Relaxed crystal structures

Hg2SnSiP4 (I-42m), relaxed in HSE06:
{"group": "I-42m", "cell": {"a": 5.604, "c": 11.778}, "sites": [["Sn", "2a", 0, 0, 0], ["Si", "2b", 0, 0, 0.5], ["Hg", "4d", 0, 0.5, 0.25], ["P", "8i", 0.2713, 0.2713, 0.1167]]}

Li4Ca3P4 (Immm), relaxed in HSE06:
{"group": "Immm", "cell": {"a": 4.229, "b": 6.624, "c": 13.917}, "sites": [["Li", "8l", 0, 0.3036, 0.324], ["Ca", "2a", 0, 0, 0], ["Ca", "4j", 0.5, 0, 0.3704], ["P", "4h", 0, 0.1708, 0.5], ["P", "4i", 0, 0, 0.2117]]}
